Relaxed structures from a DFT study of these cases:
- solid SiBr4; molecular crystal, 4 formula units per primitive cell
- gaseous SiBr4; 4 formula units per primitive cell

They can include metastable forms, forms that only their symmetry keeps from distorting, and reference structures, such as a clean host or a free molecule. Many lattices were held, and may come from another functional.

The crystal (SiBr4), relaxed in rev-vdW-DF2 with the lattice free:
{"group": "P2_1/c", "cell": {"a": 10.048, "b": 6.676, "c": 10.142, "beta": 102.09}, "sites": [["Br", "4e", 0.0787, 0.5815, 0.1979], ["Br", "4e", 0.1921, 0.1123, 0.0821], ["Br", "4e", 0.3047, 0.5822, 0.9637], ["Br", "4e", 0.4296, 0.0718, 0.809], ["Si", "4e", 0.2516, 0.0743, 0.6381]]}
